Relaxed crystal structures

Sr2ZnO3 (Immm), relaxed in r2SCAN:
{"group": "Immm", "cell": {"a": 3.478, "b": 3.977, "c": 12.942}, "sites": [["Zn", "2a", 0, 0, 0], ["Sr", "4i", 0, 0, 0.3501], ["O", "4i", 0, 0, 0.1571], ["O", "2d", 0, 0.5, 0]]}

Sr2ZnO2Se (R3m), relaxed in r2SCAN:
{"group": "R3m", "cell": {"a": 3.882, "c": 27.067}, "sites": [["O", "3a", 0, 0, 0], ["Sr", "3a", 0, 0, 0.3666], ["O", "3a", 0, 0, 0.7668], ["Sr", "3a", 0, 0, 0.1398], ["Se", "3a", 0, 0, 0.5582], ["Zn", "3a", 0, 0, 0.9309]]}

CuZnScO3 (R3m), relaxed in r2SCAN:
{"group": "R3m", "cell": {"a": 3.222, "c": 24.845}, "sites": [["O", "3a", 0, 0, 0], ["Sc", "3a", 0, 0, 0.7073], ["O", "3a", 0, 0, 0.4157], ["Zn", "3a", 0, 0, 0.4945], ["O", "3a", 0, 0, 0.8526], ["Cu", "3a", 0, 0, 0.9267]]}

CuZn2ScO4 (P-3m1), relaxed in r2SCAN:
{"group": "P-3m1", "cell": {"a": 3.225, "c": 10.879}, "sites": [["Sc", "1a", 0, 0, 0], ["O", "2d", "1/3", "2/3", 0.0948], ["Zn", "2d", "1/3", "2/3", 0.2749], ["O", "2c", 0, 0, 0.3309], ["Cu", "1b", 0, 0, 0.5]]}
